Relaxed point defects in SrHgS2 (Pnma)

Each is one defect in a periodic cell, named by the atoms that it adds and removes. Nearby atoms may have rearranged, and its site needn't be the most stable one. Unless it was free, the lattice is the bulk crystal's, which may come from another functional.

S in place of one Hg atom (Hg15S33Sr16, charge +1, atomic moments summing to 0.6 μB), relaxed in r2SCAN:
64
Lattice="6.9677 -8.1766 0 6.9677 8.1766 0 0 0 14.7138" pbc="T T T"
S 5.365 -5.111 0.305
S 12.336 -1.11 0.335
S 5.367 -0.938 0.335
S 4.927 3.062 0.883
S 2.947 3.065 1.195
Hg 10.287 -1.093 1.514
Hg 3.319 -0.956 1.515
Hg 10.259 3.064 1.468
Sr 6.669 -7.188 2.098
Sr 6.669 -3.034 2.099
Sr 6.73 0.964 2.316
Sr 6.728 5.165 2.316
S 9.077 -5.113 3.053
S 8.705 -1.099 3.26
S 1.737 -0.95 3.26
S 8.706 3.065 3.253
S 5.308 -5.111 4.033
S 5.235 -1.067 4.126
S 12.202 -0.978 4.126
S 5.256 3.066 4.211
Sr 3.244 -3.088 5.181
Sr 10.211 1.041 5.181
Sr 10.299 -3.014 5.267
Sr 3.331 0.968 5.267
Hg 6.873 -5.111 5.787
Hg 6.828 -1.071 5.872
Hg 6.851 3.067 5.932
Hg 6.829 7.203 5.872
S 8.919 -5.112 6.96
S 1.917 -1.068 7.049
S 8.885 -0.977 7.049
S 8.931 3.066 7.061
S 5.107 -3.073 7.647
S 12.075 1.031 7.646
S 5.105 1.011 7.709
S 5.105 5.123 7.709
Hg 7.187 1.008 8.839
Hg 7.187 5.125 8.839
Hg 7.136 -7.148 8.855
Hg 7.136 -3.072 8.855
Sr 3.776 -1.023 9.521
Sr 10.743 -1.019 9.521
Sr 3.767 3.067 9.524
Sr 10.766 3.067 9.512
S 8.741 -3.062 10.568
S 1.773 1.019 10.568
S 8.764 1.029 10.592
S 8.764 5.105 10.592
S 5.224 -3.04 11.491
S 12.191 0.997 11.491
S 5.227 1.093 11.525
S 5.227 5.042 11.524
Sr 7.347 3.067 12.427
Sr 7.199 -5.11 12.511
Sr 7.193 -0.958 12.491
Sr 7.194 7.091 12.491
Hg 3.614 -3.066 13.228
Hg 10.502 -3.02 13.152
Hg 3.535 0.977 13.153
Hg 10.581 1.024 13.227
S 8.432 -2.94 14.292
S 1.463 0.897 14.291
S 8.51 1.068 14.411
S 8.51 5.066 14.41

Sr in place of one S atom (Hg16S31Sr17, charge +2), relaxed in r2SCAN:
64
Lattice="6.9677 -8.1766 0 6.9677 8.1766 0 0 0 14.7138" pbc="T T T"
S 5.298 -4.985 0.332
S 12.3 -1.045 0.339
S 5.491 -0.355 0.441
Hg 3.499 3.323 1.375
Hg 10.29 -1.033 1.566
Hg 3.418 -0.651 1.556
Hg 10.286 3.095 1.594
Sr 6.7 -7.055 2.202
Sr 6.721 -3.06 2.26
Sr 6.71 5.293 2.358
Sr 6.791 0.909 2.775
S 1.761 -0.945 3.203
S 8.701 -5.067 3.267
S 8.643 3.139 3.261
S 8.758 -1.074 3.351
S 5.136 -5.103 4.142
S 5.205 3.101 4.119
S 5.159 -1.078 4.22
S 12.17 -0.99 4.15
Sr 3.186 -3.071 5.243
Sr 10.16 -3.099 5.21
Sr 3.16 1.077 5.179
Sr 10.22 1.015 5.295
Hg 6.853 -5.104 5.75
Hg 6.823 7.219 5.846
Hg 6.744 3.104 5.924
Hg 6.753 -1.163 5.97
S 8.793 -5.117 7.112
S 8.852 -1.059 7.086
S 1.892 -0.996 7.054
S 8.827 3.067 7.089
S 5.152 -3.03 7.703
S 12.082 0.934 7.686
S 5.074 1.08 7.66
S 5.052 5.042 7.703
Hg 7.212 0.934 8.689
Hg 7.176 5.22 8.731
Hg 7.221 -7.149 8.787
Hg 7.195 -3.131 8.915
Sr 10.866 3.044 9.42
Sr 10.786 -1.116 9.521
Sr 3.86 -0.956 9.487
Sr 3.723 3.052 9.558
S 8.835 0.878 10.422
S 8.848 5.263 10.405
S 1.776 0.996 10.605
S 8.742 -3.099 10.693
S 12.19 0.984 11.478
S 5.105 -3.024 11.635
S 5.276 1.116 11.607
Sr 7.683 3.094 11.737
S 5.224 4.816 11.764
Sr 7.242 -1.038 12.498
Sr 7.124 7.076 12.512
Sr 7.151 -5.116 12.562
Hg 3.357 0.949 13.007
Hg 10.561 1.078 13.186
Hg 3.409 -3.226 13.285
Hg 10.469 -3.169 13.408
Sr 5.898 2.539 14.23
S 1.438 0.897 14.339
S 8.461 1.078 14.302
S 8.176 4.815 14.266
S 8.33 -2.991 14.415

Sr in place of one S atom (Hg16S31Sr17, charge +4), relaxed in r2SCAN:
64
Lattice="6.9677 -8.1766 0 6.9677 8.1766 0 0 0 14.7138" pbc="T T T"
S 5.14 -5.11 0.179
S 12.115 -1.279 0.281
S 5.145 -0.767 0.282
Hg 3.193 3.063 0.316
S 5.555 3.062 0.469
Hg 9.926 3.064 1.322
Hg 10.198 -1.607 1.642
Hg 3.234 -0.424 1.646
Sr 6.102 -2.94 1.882
Sr 13.07 0.896 1.88
Sr 6.639 1.027 2.287
Sr 6.632 5.1 2.282
S 8.603 -2.112 3.296
S 1.639 0.097 3.295
S 8.66 3.066 3.383
Sr 8.639 -5.099 3.69
S 5.565 -5.11 3.951
S 5.19 -1.104 4.11
S 12.163 -0.941 4.108
S 4.896 3.068 4.081
Sr 3.286 -3.203 5.265
Sr 10.247 1.152 5.262
Sr 10.503 -2.811 5.632
Sr 3.534 0.772 5.633
Hg 6.91 7.217 5.744
Hg 6.902 -1.084 5.751
Hg 6.502 3.069 5.946
Hg 6.404 -5.112 6.325
S 8.874 -5.107 6.602
S 8.69 3.064 7.042
S 1.886 -1.207 7.069
S 8.85 -0.84 7.073
S 5.112 -3.138 7.668
S 12.079 1.092 7.665
S 5.311 1.025 7.789
S 5.309 5.105 7.791
Hg 7.141 -7.239 8.89
Hg 7.144 -2.988 8.89
Hg 7.431 1.038 8.877
Hg 7.429 5.093 8.878
Sr 3.899 3.064 9.537
Sr 3.851 -1.029 9.592
Sr 10.816 -1.016 9.594
Sr 10.744 3.065 9.69
S 8.807 -3.067 10.524
S 1.838 1.018 10.522
S 8.863 1.01 10.753
S 8.863 5.121 10.752
S 5.321 1.021 11.439
S 5.319 5.109 11.441
S 5.306 -2.991 11.521
S 12.275 0.946 11.519
Sr 7.216 -5.112 12.371
Sr 7.295 -0.964 12.503
Sr 7.295 7.092 12.503
Sr 7.321 3.064 12.662
Hg 10.578 -2.846 13.033
Hg 3.609 0.8 13.027
Hg 3.704 -2.947 13.29
Hg 10.673 0.905 13.287
S 8.54 -3.188 14.344
S 1.574 1.139 14.339
S 8.63 0.935 14.548
S 8.626 5.191 14.547

Sr in place of one S atom (Hg16S31Sr17, charge -2), loosely relaxed in r2SCAN:
64
Lattice="6.9677 -8.1766 0 6.9677 8.1766 0 0 0 14.7138" pbc="T T T"
S 5.304 -5.094 0.468
S 5.259 -0.863 0.464
S 12.21 -1.044 0.624
Hg 9.884 -1.548 1.058
Hg 2.948 -0.864 1.297
Hg 3.798 3.174 1.512
Hg 10.25 2.974 1.683
Sr 6.7 -7.096 2.337
Sr 6.678 -3.008 2.291
Sr 6.721 0.969 2.378
Sr 6.677 5.198 2.354
S 8.712 -5.018 3.319
S 8.745 -0.976 3.262
S 8.607 3.068 3.334
S 1.697 -1.038 3.364
S 5.146 -5.026 4.212
S 12.165 -0.963 4.212
S 5.172 -0.926 4.182
S 5.266 3.158 4.176
Sr 10.151 -3 5.134
Sr 3.192 1.162 5.145
Sr 10.182 1.049 5.209
Sr 3.219 -2.965 5.266
Hg 6.949 -4.996 5.742
Hg 6.85 -0.936 5.851
Hg 6.811 3.201 6.004
Hg 6.786 7.252 5.968
S 8.906 -0.982 7.044
S 1.958 -0.841 7.027
S 8.981 3.118 7.018
S 8.895 -4.979 7.105
S 5.199 1.23 7.594
S 5.144 5.197 7.617
S 5.221 -2.925 7.694
S 12.153 1.037 7.694
Hg 7.238 1.111 8.842
Hg 7.207 -6.912 8.913
Hg 7.285 -2.942 8.885
Hg 7.116 5.234 8.952
Sr 3.856 -0.795 9.331
Sr 10.942 3.127 9.456
Sr 10.901 -0.967 9.582
Sr 3.908 3.227 9.639
S 9.016 5.11 10.341
S 8.953 1.097 10.482
S 1.853 1.27 10.609
S 8.854 -2.912 10.658
S 5.472 1.191 11.275
S 5.5 5.329 11.31
S 5.352 -3.229 11.567
S 12.219 1.126 11.658
Sr 7.492 3.24 12.143
Hg 2.971 -1.137 12.305
Sr 7.249 -0.946 12.409
Sr 7.446 -5.058 12.69
Sr 6.889 7.248 12.986
Hg 3.603 4.226 13.087
Hg 10.457 1.091 13.241
Hg 3.882 -3.599 13.498
Sr 4.05 1.289 13.704
S 8.337 1.179 14.325
S 8.548 4.989 14.432
S 8.146 -2.775 14.483
S 1.413 1.02 14.653

Sr in place of one S atom (Hg16S31Sr17, charge -4), relaxed in r2SCAN:
64
Lattice="6.9677 -8.1766 0 6.9677 8.1766 0 0 0 14.7138" pbc="T T T"
S 12.41 -1.452 0.649
S 5.014 -5.325 0.684
S 5.225 -1.06 0.652
Hg 9.552 2.752 0.79
Hg 2.789 -1.219 1.092
Hg 10.035 -1.444 1.201
Hg 3.452 2.71 1.4
Sr 6.609 -7.224 2.327
Sr 6.515 -3.178 2.293
Sr 6.55 0.928 2.459
Sr 6.904 5.156 2.685
S 8.652 -1.061 3.196
S 8.609 -5.19 3.337
S 8.734 2.968 3.308
S 1.803 -1.008 3.398
S 12.123 -1.036 4.239
S 5.158 3.081 4.166
S 5.163 -5.123 4.29
S 5.159 -1.05 4.292
Sr 10.065 -3.091 5.08
Sr 10.122 1.017 5.101
Sr 3.202 -3.102 5.223
Sr 3.15 1.038 5.192
Hg 6.931 -5.089 5.866
Hg 6.881 -1.06 5.905
Hg 6.828 3.057 5.869
Hg 6.791 7.211 5.971
S 8.988 -1.009 6.999
S 8.989 -5.079 7.082
S 1.953 -1.029 7.071
S 8.91 3.034 7.056
S 12.219 1.075 7.623
S 5.292 5.11 7.627
S 5.182 -3.018 7.671
S 5.243 1.048 7.656
Hg 7.334 1.014 8.815
Hg 7.393 5.065 8.78
Hg 7.237 -7.08 8.948
Hg 7.136 -3.026 9.042
Sr 4.074 -0.965 9.614
Sr 11.167 -0.962 9.558
Sr 3.997 3.099 9.556
Sr 11.12 3.091 9.607
S 9.12 -2.819 10.292
S 9.079 1.022 10.405
S 9.079 5.141 10.447
S 2.02 0.996 10.499
S 5.6 -3.093 11.428
S 12.371 0.983 11.47
S 5.479 1.179 11.469
S 5.513 5.084 11.485
Sr 7.785 3.051 11.97
Sr 7.453 7.178 12.433
Hg 9.748 -3.975 12.516
Hg 3.658 -1.489 12.82
Sr 7.101 -0.885 12.969
Sr 6.715 -5.208 13.116
Hg 3.428 1.596 13.11
Hg 10.337 0.042 13.254
Sr 5.486 4.116 14.188
S 7.43 1.733 14.532
S 8.3 -3.031 14.594
S 1.34 0.866 14.562
S 8.293 5.067 14.556

Sr in place of one S atom (Hg16S31Sr17, charge +3, atomic moments summing to 0.6 μB), relaxed in r2SCAN:
64
Lattice="6.9677 -8.1766 0 6.9677 8.1766 0 0 0 14.7138" pbc="T T T"
S 5.139 -5.11 0.181
S 12.099 -1.246 0.259
S 5.13 -0.798 0.261
S 5.504 3.066 0.342
Hg 3.07 3.063 0.96
Hg 9.901 3.064 1.28
Hg 10.185 -1.663 1.604
Hg 3.22 -0.376 1.61
Sr 6.193 -2.943 1.828
Sr 13.162 0.899 1.826
Sr 6.609 1.077 2.181
Sr 6.606 5.057 2.179
S 8.632 -2.101 3.325
S 1.665 0.067 3.326
S 8.658 3.066 3.363
Sr 8.575 -5.106 3.785
S 5.549 -5.111 3.965
S 5.226 -1.096 4.08
S 12.194 -0.947 4.078
S 4.922 3.067 4.092
Sr 3.293 -3.182 5.219
Sr 10.258 1.136 5.216
Sr 10.534 -2.812 5.622
Sr 3.566 0.771 5.623
Hg 6.938 -1.072 5.716
Hg 6.941 7.205 5.712
Hg 6.564 3.068 5.902
Hg 6.399 -5.109 6.346
S 8.883 -5.109 6.669
S 8.725 3.065 7.021
S 1.905 -1.209 7.058
S 8.872 -0.837 7.06
S 5.094 -3.132 7.665
S 12.062 1.088 7.663
S 5.304 1.018 7.808
S 5.303 5.114 7.808
Hg 7.134 -7.24 8.876
Hg 7.136 -2.983 8.875
Hg 7.428 1.037 8.874
Hg 7.426 5.095 8.875
Sr 3.885 3.065 9.543
Sr 3.855 -1.016 9.626
Sr 10.822 -1.028 9.626
Sr 10.764 3.065 9.7
S 8.797 -3.059 10.509
S 1.829 1.013 10.507
S 8.871 1.014 10.738
S 8.872 5.117 10.736
S 5.31 -2.994 11.509
S 12.278 0.949 11.508
S 5.291 1.06 11.463
S 5.29 5.069 11.462
Sr 7.23 -5.112 12.416
Sr 7.293 -0.954 12.496
Sr 7.292 7.081 12.495
Sr 7.31 3.065 12.64
Hg 10.569 -3.07 13.099
Hg 3.599 1.022 13.096
Hg 3.723 -2.922 13.295
Hg 10.692 0.879 13.294
S 8.474 -3.107 14.286
S 1.506 1.058 14.285
S 8.628 0.956 14.525
S 8.627 5.172 14.524

Sr in place of one S atom (Hg16S31Sr17, charge +1, atomic moments summing to 0.6 μB), loosely relaxed in r2SCAN:
64
Lattice="6.9677 -8.1766 0 6.9677 8.1766 0 0 0 14.7138" pbc="T T T"
S 12.282 -1.008 0.34
S 5.254 -4.956 0.35
S 5.575 -0.436 0.55
Hg 10.129 -1.141 1.39
Hg 3.353 -0.524 1.444
Hg 3.655 3.323 1.465
Hg 10.234 3.078 1.593
Sr 6.666 -7.055 2.159
Sr 6.728 -3.041 2.227
Sr 6.649 5.298 2.289
Sr 6.75 0.886 2.92
S 1.753 -0.946 3.172
S 8.582 3.155 3.249
S 8.71 -5.071 3.254
S 8.764 -1.092 3.375
S 5.12 -5.087 4.132
S 12.152 -0.986 4.122
S 5.19 3.099 4.202
S 5.111 -1.097 4.273
Sr 3.127 -3.074 5.219
Sr 10.154 -3.085 5.199
Sr 3.13 1.074 5.166
Sr 10.236 1.004 5.299
Hg 6.857 -5.082 5.717
Hg 6.828 7.248 5.79
Hg 6.739 -1.183 5.99
Hg 6.715 3.097 6.027
S 1.868 -0.973 7.047
S 8.775 -5.112 7.114
S 8.844 -1.051 7.098
S 8.864 3.053 7.088
S 5.115 -3.008 7.708
S 12.101 0.942 7.7
S 5.101 1.083 7.701
S 5.06 5.06 7.678
Hg 7.252 0.894 8.726
Hg 7.206 5.311 8.672
Hg 7.264 -7.122 8.786
Hg 7.148 -3.14 8.928
Sr 10.878 3.051 9.437
Sr 10.806 -1.109 9.554
Sr 3.939 -0.928 9.59
Sr 3.735 3.074 9.581
S 8.888 5.294 10.349
S 8.873 0.912 10.473
S 1.819 0.985 10.626
S 8.703 -3.106 10.695
S 12.249 1.031 11.454
Sr 7.485 3.19 11.534
S 5.191 5.022 11.519
S 5.353 1.118 11.641
S 5.121 -3.04 11.667
Sr 7.283 -1.051 12.542
Sr 7.117 7.081 12.537
Sr 7.139 -5.109 12.67
Hg 3.248 1.602 12.985
Hg 3.353 -3.323 13.227
Hg 10.656 1.035 13.199
Hg 10.499 -3.61 13.294
S 8.098 4.661 14.144
Sr 6.042 2.308 14.318
S 1.442 0.753 14.419
S 8.618 0.924 14.422
S 8.422 -2.966 14.451

Sr in place of one S atom (Hg16S31Sr17, charge -1, atomic moments summing to 0.6 μB), relaxed in r2SCAN:
64
Lattice="6.9677 -8.1766 0 6.9677 8.1766 0 0 0 14.7138" pbc="T T T"
S 5.328 -5.007 0.449
S 12.236 -0.961 0.431
S 5.343 -0.417 0.37
Hg 9.822 -1.225 1.01
Hg 3.147 -0.577 1.365
Hg 3.212 3.571 1.365
Hg 10.271 3.087 1.658
Sr 6.69 -2.917 2.203
Sr 6.666 -7.064 2.252
Sr 6.81 1.064 2.431
Sr 6.71 5.284 2.354
S 8.634 -4.98 3.317
S 1.738 -0.935 3.263
S 8.769 -0.932 3.255
S 8.66 3.177 3.347
S 5.201 3.159 4.047
S 5.185 -0.932 4.139
S 5.159 -5.022 4.204
S 12.154 -0.947 4.172
Sr 10.141 -2.993 5.14
Sr 3.185 1.145 5.135
Sr 3.217 -2.956 5.246
Sr 10.195 1.076 5.253
Hg 6.876 -5.017 5.826
Hg 6.836 -0.99 5.842
Hg 6.735 3.132 5.891
Hg 6.786 7.266 5.914
S 8.891 -0.997 7.042
S 1.919 -0.874 7.03
S 8.851 3.159 7.024
S 8.894 -5.038 7.077
S 5.172 1.139 7.549
S 5.166 -2.984 7.682
S 12.139 1.001 7.722
S 5.085 5.151 7.651
Hg 7.207 1.038 8.813
Hg 7.206 -6.954 8.94
Hg 7.099 5.149 8.893
Hg 7.17 -3.01 8.97
Sr 3.797 -0.892 9.39
Sr 3.848 3.109 9.545
Sr 10.819 3.095 9.46
Sr 10.844 -1.064 9.624
S 8.916 1.006 10.469
S 8.83 5.163 10.474
S 8.804 -3.034 10.663
S 1.84 1.153 10.68
S 5.421 1.027 11.242
S 5.248 -3.295 11.514
S 12.265 0.983 11.556
S 5.202 4.976 11.612
Sr 7.443 3.045 12.144
Sr 7.248 -1.046 12.473
Sr 7.253 -5.101 12.644
Hg 3.386 -1.054 12.572
Sr 7.171 7.115 12.68
Hg 10.579 1.016 13.209
Hg 3.594 -3.798 13.339
Sr 3.969 1.739 13.549
Hg 5.147 4.608 14.251
S 8.484 1.033 14.359
S 8.3 4.797 14.375
S 8.368 -2.97 14.45
S 1.411 1.05 14.545

Sr in place of one S atom (Hg16S31Sr17, charge -3, atomic moments summing to 0.6 μB), loosely relaxed in r2SCAN:
64
Lattice="6.9677 -8.1766 0 6.9677 8.1766 0 0 0 14.7138" pbc="T T T"
S 5.251 -1.06 0.519
S 5.058 -5.338 0.595
S 12.549 -1.479 0.681
Hg 9.588 2.772 0.83
Hg 10.002 -1.305 0.954
Hg 3.054 -0.94 1.458
Hg 3.545 3.004 1.464
Sr 6.553 -3.172 2.247
Sr 6.587 -7.224 2.292
Sr 6.594 0.947 2.389
Sr 6.704 5.152 2.846
S 8.709 -1.032 3.112
S 8.588 -5.19 3.345
S 8.677 3.036 3.261
S 1.689 -0.995 3.43
S 5.109 -5.141 4.229
S 5.109 -1.017 4.2
S 12.066 -1.015 4.292
S 5.127 3.051 4.261
Sr 10.001 -3.078 5.072
Sr 10.057 1.027 5.056
Sr 3.205 -3.097 5.229
Sr 3.105 1.057 5.228
Hg 6.866 -5.122 5.811
Hg 6.813 -1.022 5.82
Hg 6.784 3.044 5.971
Hg 6.719 7.223 6.041
S 8.876 -0.993 6.986
S 8.922 3.02 7.05
S 8.869 -5.046 7.12
S 1.928 -1.022 7.052
S 5.229 -3.005 7.666
S 12.158 0.988 7.678
S 5.217 1.108 7.694
S 5.181 5.112 7.682
Hg 7.333 0.98 8.807
Hg 7.278 5.125 8.827
Hg 7.213 -7.106 8.935
Hg 7.295 -2.98 8.879
Sr 11.066 3.084 9.518
Sr 4.054 -0.946 9.554
Sr 11.07 -1.039 9.675
Sr 3.919 3.137 9.678
S 9.086 5.17 10.355
S 1.973 0.987 10.521
S 9.037 0.976 10.46
S 8.94 -2.862 10.57
S 5.452 1.117 11.449
S 5.438 -2.983 11.46
S 12.312 1.04 11.503
S 5.576 5.111 11.465
Sr 7.814 3.108 11.917
Sr 7.418 7.24 12.457
Sr 7.359 -0.893 12.683
Hg 9.912 -4.356 12.804
Sr 6.769 -5.11 13.04
Hg 3.649 -2.056 12.988
Hg 3.535 0.922 13.038
Hg 10.572 0.286 13.403
Sr 5.686 4.145 14.181
S 8.573 5.085 14.237
S 8.212 -2.964 14.546
S 1.495 0.93 14.517
S 7.467 1.736 14.458

Hg in place of one S atom (Hg17S31Sr16, charge +2), relaxed in r2SCAN:
64
Lattice="6.9677 -8.1766 0 6.9677 8.1766 0 0 0 14.7138" pbc="T T T"
S 5.295 -5.113 0.247
S 12.276 -1.088 0.241
S 5.308 -0.959 0.24
S 5.038 3.065 0.411
Hg 2.666 3.065 1.332
Hg 10.179 3.064 1.433
Hg 10.24 -1.064 1.48
Hg 3.272 -0.981 1.48
Sr 6.548 -7.245 1.99
Sr 6.547 -2.978 1.991
Sr 6.585 1.05 2.148
Sr 6.585 5.081 2.147
S 8.663 -1.126 3.229
S 1.695 -0.92 3.23
S 8.598 3.066 3.212
Hg 8.517 -5.11 3.79
S 5.321 -5.111 3.896
S 5.254 -1.119 4.103
S 12.222 -0.925 4.102
S 5.062 3.066 4.109
Sr 3.148 -3.111 5.042
Sr 10.116 1.067 5.043
Sr 10.45 -2.852 5.422
Sr 3.483 0.808 5.423
Hg 6.918 -1.11 5.778
Hg 6.708 3.067 5.844
Hg 6.917 7.244 5.778
Hg 6.107 -5.107 6.251
S 8.668 -5.11 6.306
S 8.826 3.066 6.971
S 1.917 -1.133 7.076
S 8.886 -0.911 7.076
S 5.126 -3.089 7.669
S 12.095 1.048 7.67
S 5.173 1.026 7.765
S 5.173 5.107 7.763
Hg 7.309 1.005 8.822
Hg 7.308 5.128 8.823
Hg 7.145 -7.192 8.923
Hg 7.144 -3.028 8.923
Sr 3.823 -1.004 9.612
Sr 10.792 -1.04 9.612
Sr 10.739 3.067 9.588
Sr 3.961 3.067 9.654
S 8.821 -3.1 10.551
S 8.82 1.02 10.641
S 1.855 1.057 10.552
S 8.82 5.113 10.641
S 5.322 -3.057 11.473
S 5.329 1.029 11.493
S 12.291 1.012 11.473
S 5.328 5.103 11.495
Sr 7.293 -5.11 12.496
Sr 7.323 -1.015 12.526
Sr 7.324 7.144 12.526
Sr 7.308 3.067 12.576
Hg 3.707 -3.06 13.218
Hg 10.675 1.018 13.218
Hg 10.778 -3.144 13.325
Hg 3.812 1.105 13.326
S 8.597 -3.109 14.401
S 8.606 0.998 14.423
S 1.63 1.064 14.4
S 8.607 5.133 14.425

Hg in place of one S atom (Hg17S31Sr16, charge +4), loosely relaxed in r2SCAN:
64
Lattice="6.9677 -8.1766 0 6.9677 8.1766 0 0 0 14.7138" pbc="T T T"
S 5.593 -5.125 0.347
S 12.351 -1.205 0.342
S 5.381 -0.874 0.339
Hg 4.974 3.05 0.374
Hg 10.149 3.052 0.834
Hg 8.949 -5.128 1.16
Hg 10.329 -1.116 1.58
Hg 3.36 -0.953 1.579
Sr 6.502 -7.244 2.261
Sr 6.505 -3.002 2.255
Sr 6.787 0.843 2.31
Sr 6.793 5.264 2.316
S 8.705 -1.096 3.284
S 1.737 -0.966 3.283
S 9.804 3.06 3.422
S 8.384 -5.119 3.509
S 5.331 3.055 3.831
S 4.92 -5.119 3.898
S 12.153 -1.091 4.166
S 5.186 -0.975 4.163
Sr 10.112 -3.144 5.17
Sr 3.144 1.081 5.167
Sr 3.216 -2.885 5.418
Sr 10.184 0.826 5.417
Hg 6.782 3.055 5.736
Hg 6.776 -0.969 5.914
Hg 6.774 7.08 5.918
Hg 6.182 -5.115 6.272
S 8.586 -5.12 6.984
S 8.811 3.06 6.996
S 8.822 -1.163 7.118
S 1.854 -0.896 7.118
S 5.127 1.056 7.59
S 5.125 5.065 7.594
S 5.177 -3.088 7.688
S 12.143 1.034 7.686
Hg 7.401 -7.171 8.731
Hg 7.397 -3.065 8.741
Hg 7.165 1.082 8.822
Hg 7.165 5.031 8.824
Sr 10.791 -1.073 9.516
Sr 3.822 -0.985 9.516
Sr 3.772 3.06 9.49
Sr 10.779 3.058 9.54
S 8.792 0.992 10.541
S 8.793 5.124 10.542
S 8.8 -3.07 10.674
S 1.831 1.011 10.672
S 5.264 -3.008 11.46
S 12.231 0.945 11.461
S 5.361 1.082 11.467
S 5.358 5.032 11.471
Sr 7.462 3.058 12.329
Sr 7.195 -5.119 12.453
Sr 7.246 -1.011 12.476
Sr 7.244 7.123 12.476
Hg 10.636 -3.039 13.082
Hg 3.658 0.981 13.062
Hg 3.655 -2.952 13.164
Hg 10.619 0.895 13.16
S 8.644 -3.058 14.38
S 1.675 0.996 14.371
S 8.614 1.096 14.471
S 8.615 5.02 14.469

Hg in place of one S atom (Hg17S31Sr16, charge -2), relaxed in r2SCAN:
64
Lattice="6.9677 -8.1766 0 6.9677 8.1766 0 0 0 14.7138" pbc="T T T"
Hg 5.576 3.034 0.055
S 5.273 -5.117 0.329
S 12.381 -1.054 0.337
S 5.333 -0.934 0.361
Hg 3.084 -0.726 1.229
Hg 10.281 -1.273 1.447
Hg 10.107 3.029 1.413
Hg 3.428 3.872 1.751
Sr 6.674 -7.153 2.141
Sr 6.61 -3.111 2.162
Sr 6.755 0.88 2.272
Sr 6.663 5.173 2.319
S 8.697 -1.098 3.242
S 1.721 -1.031 3.241
S 8.609 3.033 3.26
S 8.542 -5.173 3.384
S 5.07 -5.136 4.142
S 5.172 -1.035 4.125
S 5.209 3.004 4.137
S 12.116 -1.068 4.174
Sr 3.134 1.016 5.118
Sr 3.176 -3.071 5.163
Sr 10.114 -3.148 5.179
Sr 10.149 0.987 5.21
Hg 6.82 -5.149 5.74
Hg 6.776 -1.039 5.862
Hg 6.773 2.95 5.929
Hg 6.799 7.139 5.859
S 8.852 -1.088 7.025
S 1.898 -1.024 7.028
S 8.893 3.064 7.026
S 8.788 -5.159 7.104
S 5.115 1.017 7.638
S 5.084 -3.046 7.677
S 12.069 0.943 7.693
S 5.091 5.039 7.676
Hg 7.19 -7.171 8.843
Hg 7.18 -3.11 8.812
Hg 7.102 0.946 8.945
Hg 7.154 5.089 8.854
Sr 10.83 3.038 9.483
Sr 10.826 -1.095 9.574
Sr 3.85 -1.011 9.565
Sr 3.815 3.028 9.623
S 8.876 0.974 10.509
S 8.841 5.097 10.509
S 8.766 -3.076 10.569
S 1.807 0.967 10.601
S 5.324 0.96 11.366
S 5.298 -3.102 11.485
S 12.277 0.992 11.5
S 5.304 5.121 11.481
Sr 7.481 3.02 12.229
Sr 7.186 -0.971 12.546
Sr 7.262 7.085 12.555
Sr 7.256 -5.139 12.69
Hg 3.476 1.858 13.043
Hg 10.394 -3.528 13.08
Hg 3.737 -3.027 13.278
Hg 10.692 0.891 13.268
S 8.356 -2.876 14.383
S 1.469 0.811 14.438
S 8.573 1.092 14.354
S 8.573 4.994 14.365

Hg in place of one S atom (Hg17S31Sr16, charge -4), relaxed in r2SCAN:
64
Lattice="6.9677 -8.1766 0 6.9677 8.1766 0 0 0 14.7138" pbc="T T T"
S 12.267 -1.13 0.296
S 5.81 2.805 0.3
S 5.194 -5.104 0.356
S 5.138 -1.002 0.396
Hg 9.884 -1.297 0.972
Hg 3.455 3.919 1.207
Hg 9.989 3.029 1.44
Hg 3.099 -0.865 1.608
Sr 6.337 -7.314 2.14
Sr 6.56 5.013 2.141
Sr 6.451 -3 2.182
Sr 6.586 0.949 2.341
Hg 8.96 -5.575 3.171
S 8.729 -0.945 3.174
S 1.484 -1.045 3.322
S 8.534 3.072 3.351
S 5.123 -5.272 4.027
S 5.087 -1.024 4.141
S 12.065 -1.099 4.211
S 4.969 2.989 4.164
Sr 3.184 -3.156 5.149
Sr 10.117 1.007 5.152
Hg 7.218 -4.623 5.325
Hg 7.114 -1.91 5.403
Sr 10.227 -3.036 5.492
Sr 3.378 0.812 5.625
Hg 6.761 7.187 5.906
Hg 6.546 3.03 6.017
S 8.76 3.01 7.009
S 1.839 -1.205 7.125
S 8.883 -0.902 7.094
S 8.928 -5.299 7.182
S 4.909 -3.003 7.747
S 12.063 1.041 7.706
S 5.219 5.052 7.691
S 5.179 1.082 7.883
Hg 7.489 0.828 8.601
Hg 7.231 -6.977 8.787
Hg 7.05 -3.013 8.778
Hg 7.182 5.15 9.062
Sr 10.829 -0.981 9.546
Sr 10.801 3.083 9.581
Sr 3.804 -0.954 9.682
Sr 3.822 3.114 9.652
S 8.712 -2.976 10.479
S 1.794 1.066 10.631
S 8.824 1.064 10.626
S 8.903 5.117 10.685
S 5.371 5.32 11.339
S 5.322 -3.008 11.504
S 12.38 1.135 11.483
S 5.22 1.072 11.554
Sr 7.266 -0.87 12.404
Sr 7.267 3.164 12.511
Sr 7.269 7.216 12.628
Sr 7.361 -4.984 12.67
Hg 10.455 -3.948 12.91
Hg 10.743 1.047 13.177
Hg 3.841 -2.928 13.388
Hg 3.752 1.385 13.527
S 8.676 1.136 14.346
S 8.63 5.148 14.427
S 8.004 -2.679 14.453
S 1.503 1.069 14.559
